Relaxed surfaces of Sc5Hf5Ge6 (Amm2)

Miller indices refer to the conventional cell with roughly a = 5.7 Å, b = 13.8 Å, c = 8.0 Å. A slab's termination, or an adsorbate's site, needn't be the most stable one. Unless it was free, the lattice is the bulk crystal's, which may come from another functional.

A (100) slab (12 Ge, 10 Hf and 10 Sc atoms), relaxed in RPBE with the first 18 atoms held:
32
Lattice="8.0159 0 0 -3.9885 6.9532 0 0 0 24.9938" pbc="T T F"
Sc 3.043 0.59 6.172
Sc -1.002 2.933 6.172
Ge 0.615 1.061 7.441
Ge 4.62 2.475 7.485
Ge -0.151 5.239 7.485
Hf 4.962 5.233 7.849
Hf 2.07 6.908 7.849
Hf 2.087 3.603 7.906
Sc 3.033 0.616 9.097
Sc -0.975 2.937 9.097
Sc 0.008 0.013 10.53
Ge 5.478 1.008 10.53
Ge 1.468 2.534 10.53
Hf 4.018 3.527 10.53
Hf 1.06 5.24 10.53
Ge -1.851 5.253 10.53
Sc 3.033 0.616 11.963
Sc -0.975 2.937 11.963
Hf 2.061 3.558 13.321
Ge 0.594 1.026 13.404
Ge 4.614 2.511 13.351
Hf 5.007 5.241 13.351
Ge -0.117 5.251 13.351
Hf 2.054 6.951 13.351
Sc 3.024 0.636 14.994
Sc -0.953 2.939 14.994
Hf 4.052 3.542 15.952
Hf 1.056 5.277 15.952
Sc 0.038 0.066 16.144
Ge 5.481 1.004 16.242
Ge -1.857 5.254 16.242
Ge 1.529 2.64 16.258

A (100) slab with H added as an adsorbate (12 Ge, 1 H, 10 Hf and 10 Sc atoms), relaxed in RPBE with the first 22 atoms held:
33
Lattice="8.0159 0 0 -3.9885 6.9532 0 0 0 24.9938" pbc="T T F"
Ge 5.48 1.001 6.228
Ge 1.526 2.635 6.199
Ge -1.859 5.251 6.228
Sc 0.038 0.066 6.334
Hf 4.054 3.533 6.502
Hf 1.047 5.274 6.502
Sc 3.017 0.633 7.488
Sc -0.952 2.932 7.488
Ge 0.58 1.001 9.107
Ge 4.597 2.531 9.107
Hf 2.055 3.548 9.107
Ge -0.091 5.247 9.107
Hf 5.008 5.239 9.107
Hf 2.052 6.951 9.107
Sc 3.033 0.616 10.53
Sc -0.975 2.937 10.53
Sc 0.008 0.013 11.963
Ge 5.478 1.008 11.963
Ge 1.468 2.534 11.963
Hf 4.018 3.527 11.963
Hf 1.06 5.24 11.963
Ge -1.851 5.253 11.963
Sc 3.024 0.616 13.454
Sc -0.97 2.93 13.454
Hf 2.077 3.586 14.601
Hf 4.989 5.241 14.659
Hf 2.064 6.935 14.659
Ge 4.613 2.49 15.004
Ge -0.136 5.24 15.006
Ge 0.614 1.06 15.079
H 3.039 5.246 15.4
Sc 3.06 0.587 16.344
Sc -1.014 2.945 16.344

A (100) slab with H added as an adsorbate (12 Ge, 1 H, 10 Hf and 10 Sc atoms), relaxed in RPBE with the first 18 atoms held:
33
Lattice="8.0159 0 0 -3.9885 6.9532 0 0 0 24.9938" pbc="T T F"
Sc 3.043 0.59 6.172
Sc -1.002 2.933 6.172
Ge 0.615 1.061 7.441
Ge 4.62 2.475 7.485
Ge -0.151 5.239 7.485
Hf 4.962 5.233 7.849
Hf 2.07 6.908 7.849
Hf 2.087 3.603 7.906
Sc 3.033 0.616 9.097
Sc -0.975 2.937 9.097
Sc 0.008 0.013 10.53
Ge 5.478 1.008 10.53
Ge 1.468 2.534 10.53
Hf 4.018 3.527 10.53
Hf 1.06 5.24 10.53
Ge -1.851 5.253 10.53
Sc 3.033 0.616 11.963
Sc -0.975 2.937 11.963
Hf 2.059 3.554 13.301
Hf 5.006 5.243 13.336
Hf 2.057 6.951 13.335
Ge 0.595 1.027 13.411
Ge 4.613 2.51 13.37
Ge -0.118 5.25 13.37
Sc 3.029 0.628 15.006
Sc -0.962 2.94 15.006
Hf 4.003 3.62 15.963
Hf 1.149 5.273 15.963
Sc 0.02 0.035 16.174
Ge 5.464 1.037 16.229
Ge 1.504 2.597 16.23
Ge -1.819 5.256 16.229
H 3.032 5.234 16.823

A (100) slab with OH added as an adsorbate (12 Ge, 1 H, 10 Hf, 1 O and 10 Sc atoms), relaxed in RPBE with the first 22 atoms held:
34
Lattice="8.0159 0 0 -3.9885 6.9532 0 0 0 24.9938" pbc="T T F"
Ge 5.48 1.001 6.228
Ge 1.526 2.635 6.199
Ge -1.859 5.251 6.228
Sc 0.038 0.066 6.334
Hf 4.054 3.533 6.502
Hf 1.047 5.274 6.502
Sc 3.017 0.633 7.488
Sc -0.952 2.932 7.488
Ge 0.58 1.001 9.107
Ge 4.597 2.531 9.107
Hf 2.055 3.548 9.107
Ge -0.091 5.247 9.107
Hf 5.008 5.239 9.107
Hf 2.052 6.951 9.107
Sc 3.033 0.616 10.53
Sc -0.975 2.937 10.53
Sc 0.008 0.013 11.963
Ge 5.478 1.008 11.963
Ge 1.468 2.534 11.963
Hf 4.018 3.527 11.963
Hf 1.06 5.24 11.963
Ge -1.851 5.253 11.963
Sc 3.014 0.688 13.492
Sc -0.991 2.865 13.492
Hf 2.176 3.604 14.603
Ge -0.027 5.24 14.671
Hf 2.137 6.914 14.672
Hf 4.975 5.225 14.752
Ge 0.609 1.129 15.173
Ge 4.625 2.394 15.18
Sc 2.954 0.208 16.388
Sc -1.053 3.304 16.388
O -2.005 5.233 17.029
H -2.81 5.236 17.581

A (100) slab with OH added as an adsorbate (12 Ge, 1 H, 10 Hf, 1 O and 10 Sc atoms), relaxed in RPBE with the first 18 atoms held:
34
Lattice="8.0159 0 0 -3.9885 6.9532 0 0 0 24.9938" pbc="T T F"
Sc 3.043 0.59 6.172
Sc -1.002 2.933 6.172
Ge 0.615 1.061 7.441
Ge 4.62 2.475 7.485
Ge -0.151 5.239 7.485
Hf 4.962 5.233 7.849
Hf 2.07 6.908 7.849
Hf 2.087 3.603 7.906
Sc 3.033 0.616 9.097
Sc -0.975 2.937 9.097
Sc 0.008 0.013 10.53
Ge 5.478 1.008 10.53
Ge 1.468 2.534 10.53
Hf 4.018 3.527 10.53
Hf 1.06 5.24 10.53
Ge -1.851 5.253 10.53
Sc 3.033 0.616 11.963
Sc -0.975 2.937 11.963
Hf 2.062 3.56 13.316
Hf 5.008 5.24 13.344
Hf 2.053 6.952 13.344
Ge 0.592 1.023 13.398
Ge 4.613 2.51 13.365
Ge -0.118 5.25 13.366
Sc 3.022 0.631 14.998
Sc -0.955 2.935 14.998
Hf 4.02 3.599 15.968
Hf 1.123 5.278 15.968
Sc 0.02 0.034 16.168
Ge 5.434 1.088 16.205
Ge 1.494 2.579 16.221
Ge -1.76 5.254 16.205
O 3.076 5.311 17.189
H 3.002 5.188 18.15

A (100) slab with OH added as an adsorbate (12 Ge, 1 H, 10 Hf, 1 O and 10 Sc atoms), relaxed in RPBE with the first 22 atoms held:
34
Lattice="8.0159 0 0 -3.9885 6.9532 0 0 0 24.9938" pbc="T T F"
Ge 5.48 1.001 6.228
Ge 1.526 2.635 6.199
Ge -1.859 5.251 6.228
Sc 0.038 0.066 6.334
Hf 4.054 3.533 6.502
Hf 1.047 5.274 6.502
Sc 3.017 0.633 7.488
Sc -0.952 2.932 7.488
Ge 0.58 1.001 9.107
Ge 4.597 2.531 9.107
Hf 2.055 3.548 9.107
Ge -0.091 5.247 9.107
Hf 5.008 5.239 9.107
Hf 2.052 6.951 9.107
Sc 3.033 0.616 10.53
Sc -0.975 2.937 10.53
Sc 0.008 0.013 11.963
Ge 5.478 1.008 11.963
Ge 1.468 2.534 11.963
Hf 4.018 3.527 11.963
Hf 1.06 5.24 11.963
Ge -1.851 5.253 11.963
Sc 3.021 0.621 13.464
Sc -0.962 2.928 13.499
Hf 2.104 3.625 14.568
Hf 4.959 5.224 14.634
Hf 2.066 6.904 14.642
Ge -0.139 5.237 15.046
Ge 0.602 1.036 15.085
Ge 4.622 2.483 15.061
Sc 3.04 0.585 16.351
Sc -0.993 2.921 16.575
O -0.946 2.967 18.467
H -0.946 2.948 19.429

A (100) slab (12 Ge, 10 Hf and 10 Sc atoms), relaxed in RPBE with the first 22 atoms held:
32
Lattice="8.0159 0 0 -3.9885 6.9532 0 0 0 24.9938" pbc="T T F"
Ge 5.48 1.001 6.228
Ge 1.526 2.635 6.199
Ge -1.859 5.251 6.228
Sc 0.038 0.066 6.334
Hf 4.054 3.533 6.502
Hf 1.047 5.274 6.502
Sc 3.017 0.633 7.488
Sc -0.952 2.932 7.488
Ge 0.58 1.001 9.107
Ge 4.597 2.531 9.107
Hf 2.055 3.548 9.107
Ge -0.091 5.247 9.107
Hf 5.008 5.239 9.107
Hf 2.052 6.951 9.107
Sc 3.033 0.616 10.53
Sc -0.975 2.937 10.53
Sc 0.008 0.013 11.963
Ge 5.478 1.008 11.963
Ge 1.468 2.534 11.963
Hf 4.018 3.527 11.963
Hf 1.06 5.24 11.963
Ge -1.851 5.253 11.963
Sc 3.018 0.622 13.47
Sc -0.964 2.926 13.47
Hf 2.096 3.62 14.591
Hf 4.963 5.237 14.665
Hf 2.073 6.909 14.664
Ge 4.617 2.48 15.044
Ge -0.148 5.239 15.034
Ge 0.617 1.068 15.12
Sc 3.058 0.576 16.373
Sc -1.019 2.945 16.374

A (100) slab (12 Ge, 10 Hf and 10 Sc atoms), relaxed in RPBE with the first 16 atoms held:
32
Lattice="8.0159 0 0 -3.9885 6.9532 0 0 0 24.9938" pbc="T T F"
Sc 3.043 0.59 6.172
Sc -1.002 2.933 6.172
Ge 0.615 1.061 7.441
Ge 4.62 2.475 7.485
Ge -0.151 5.239 7.485
Hf 4.962 5.233 7.849
Hf 2.07 6.908 7.849
Hf 2.087 3.603 7.906
Sc 3.033 0.616 9.097
Sc -0.975 2.937 9.097
Sc 0.008 0.013 10.53
Ge 5.478 1.008 10.53
Ge 1.468 2.534 10.53
Hf 4.018 3.527 10.53
Hf 1.06 5.24 10.53
Ge -1.851 5.253 10.53
Sc 3.024 0.617 12.006
Sc -0.97 2.93 12.006
Hf 2.061 3.558 13.333
Ge 0.592 1.023 13.428
Ge 4.612 2.511 13.37
Hf 5.007 5.239 13.366
Ge -0.117 5.25 13.37
Hf 2.053 6.95 13.366
Sc 3.024 0.634 15.02
Sc -0.954 2.939 15.02
Hf 4.049 3.546 15.971
Hf 1.062 5.276 15.971
Sc 0.038 0.065 16.17
Ge 5.481 1.004 16.261
Ge 1.529 2.64 16.283
Ge -1.856 5.254 16.261

A (100) slab with H added as an adsorbate (12 Ge, 1 H, 10 Hf and 10 Sc atoms), relaxed in RPBE with the first 16 atoms held:
33
Lattice="8.0159 0 0 -3.9885 6.9532 0 0 0 24.9938" pbc="T T F"
Ge 5.48 1.001 6.228
Ge 1.526 2.635 6.199
Ge -1.859 5.251 6.228
Sc 0.038 0.066 6.334
Hf 4.054 3.533 6.502
Hf 1.047 5.274 6.502
Sc 3.017 0.633 7.488
Sc -0.952 2.932 7.488
Ge 0.58 1.001 9.107
Ge 4.597 2.531 9.107
Hf 2.055 3.548 9.107
Ge -0.091 5.247 9.107
Hf 5.008 5.239 9.107
Hf 2.052 6.951 9.107
Sc 3.033 0.616 10.53
Sc -0.975 2.937 10.53
Sc 0.014 0.023 11.934
Hf 4.027 3.522 11.936
Hf 1.052 5.245 11.935
Ge 5.474 1.015 11.979
Ge 1.469 2.537 11.958
Ge -1.843 5.254 11.979
Sc 3.019 0.622 13.453
Sc -0.962 2.929 13.453
Hf 2.081 3.593 14.588
Hf 4.99 5.246 14.655
Hf 2.067 6.939 14.655
Ge 4.614 2.494 15
Ge -0.133 5.244 15.002
Ge 0.617 1.065 15.084
H 3.041 5.25 15.39
Sc 3.066 0.588 16.342
Sc -1.016 2.952 16.342

A (100) slab with H added as an adsorbate (12 Ge, 1 H, 10 Hf and 10 Sc atoms), relaxed in RPBE with the first 16 atoms held:
33
Lattice="8.0159 0 0 -3.9885 6.9532 0 0 0 24.9938" pbc="T T F"
Sc 3.043 0.59 6.172
Sc -1.002 2.933 6.172
Ge 0.615 1.061 7.441
Ge 4.62 2.475 7.485
Ge -0.151 5.239 7.485
Hf 4.962 5.233 7.849
Hf 2.07 6.908 7.849
Hf 2.087 3.603 7.906
Sc 3.033 0.616 9.097
Sc -0.975 2.937 9.097
Sc 0.008 0.013 10.53
Ge 5.478 1.008 10.53
Ge 1.468 2.534 10.53
Hf 4.018 3.527 10.53
Hf 1.06 5.24 10.53
Ge -1.851 5.253 10.53
Sc 3.025 0.616 12.013
Sc -0.971 2.931 12.013
Hf 2.06 3.557 13.317
Ge 0.594 1.025 13.439
Ge 4.612 2.51 13.391
Ge -0.118 5.25 13.391
Hf 5.005 5.242 13.353
Hf 2.057 6.95 13.352
Sc 3.03 0.628 15.035
Sc -0.963 2.94 15.035
Hf 4.002 3.622 15.984
Hf 1.151 5.274 15.984
Sc 0.02 0.034 16.197
Ge 5.465 1.036 16.253
Ge 1.505 2.598 16.252
Ge -1.82 5.256 16.252
H 3.031 5.234 16.845

A (100) slab with OH added as an adsorbate (12 Ge, 1 H, 10 Hf, 1 O and 10 Sc atoms), relaxed in RPBE with the first 16 atoms held:
34
Lattice="8.0159 0 0 -3.9885 6.9532 0 0 0 24.9938" pbc="T T F"
Ge 5.48 1.001 6.228
Ge 1.526 2.635 6.199
Ge -1.859 5.251 6.228
Sc 0.038 0.066 6.334
Hf 4.054 3.533 6.502
Hf 1.047 5.274 6.502
Sc 3.017 0.633 7.488
Sc -0.952 2.932 7.488
Ge 0.58 1.001 9.107
Ge 4.597 2.531 9.107
Hf 2.055 3.548 9.107
Ge -0.091 5.247 9.107
Hf 5.008 5.239 9.107
Hf 2.052 6.951 9.107
Sc 3.033 0.616 10.53
Sc -0.975 2.937 10.53
Sc 0.022 0.018 11.934
Ge 1.474 2.543 11.944
Hf 4.03 3.535 11.923
Hf 1.059 5.244 11.885
Ge 5.483 1.006 11.967
Ge -1.821 5.252 12.021
Sc 3.024 0.711 13.487
Sc -0.973 2.848 13.488
Hf 2.2 3.622 14.578
Ge -0.011 5.244 14.633
Hf 2.158 6.909 14.657
Hf 4.995 5.23 14.756
Ge 0.632 1.135 15.179
Ge 4.648 2.395 15.187
Sc 2.988 0.205 16.378
Sc -1.02 3.313 16.378
O -1.969 5.236 17.021
H -2.765 5.238 17.584

A (100) slab with OH added as an adsorbate (12 Ge, 1 H, 10 Hf, 1 O and 10 Sc atoms), relaxed in RPBE with the first 16 atoms held:
34
Lattice="8.0159 0 0 -3.9885 6.9532 0 0 0 24.9938" pbc="T T F"
Sc 3.043 0.59 6.172
Sc -1.002 2.933 6.172
Ge 0.615 1.061 7.441
Ge 4.62 2.475 7.485
Ge -0.151 5.239 7.485
Hf 4.962 5.233 7.849
Hf 2.07 6.908 7.849
Hf 2.087 3.603 7.906
Sc 3.033 0.616 9.097
Sc -0.975 2.937 9.097
Sc 0.008 0.013 10.53
Ge 5.478 1.008 10.53
Ge 1.468 2.534 10.53
Hf 4.018 3.527 10.53
Hf 1.06 5.24 10.53
Ge -1.851 5.253 10.53
Sc 3.026 0.617 12.009
Sc -0.971 2.931 12.009
Hf 2.064 3.563 13.331
Ge 0.592 1.021 13.423
Ge 4.613 2.509 13.384
Ge -0.118 5.249 13.384
Hf 5.008 5.239 13.36
Hf 2.053 6.951 13.36
Sc 3.023 0.631 15.025
Sc -0.956 2.936 15.025
Hf 4.02 3.601 15.987
Hf 1.125 5.278 15.987
Sc 0.021 0.035 16.188
Ge 5.435 1.088 16.228
Ge 1.495 2.581 16.241
Ge -1.761 5.255 16.228
O 3.077 5.312 17.208
H 3.001 5.189 18.169

A (100) slab with OH added as an adsorbate (12 Ge, 1 H, 10 Hf, 1 O and 10 Sc atoms), relaxed in RPBE with the first 16 atoms held:
34
Lattice="8.0159 0 0 -3.9885 6.9532 0 0 0 24.9938" pbc="T T F"
Ge 5.48 1.001 6.228
Ge 1.526 2.635 6.199
Ge -1.859 5.251 6.228
Sc 0.038 0.066 6.334
Hf 4.054 3.533 6.502
Hf 1.047 5.274 6.502
Sc 3.017 0.633 7.488
Sc -0.952 2.932 7.488
Ge 0.58 1.001 9.107
Ge 4.597 2.531 9.107
Hf 2.055 3.548 9.107
Ge -0.091 5.247 9.107
Hf 5.008 5.239 9.107
Hf 2.052 6.951 9.107
Sc 3.033 0.616 10.53
Sc -0.975 2.937 10.53
Sc 0.014 0.022 11.934
Ge 1.468 2.54 11.945
Hf 4.032 3.51 11.94
Hf 1.039 5.245 11.939
Ge 5.48 1.011 11.969
Ge -1.849 5.248 11.968
Sc 3.015 0.625 13.458
Sc -0.955 2.925 13.495
Hf 2.107 3.633 14.554
Hf 4.956 5.225 14.625
Hf 2.069 6.901 14.631
Ge 4.622 2.484 15.048
Ge -0.14 5.238 15.037
Ge 0.603 1.039 15.088
Sc 3.045 0.586 16.342
Sc -0.996 2.928 16.568
O -0.958 2.971 18.46
H -0.961 2.962 19.422
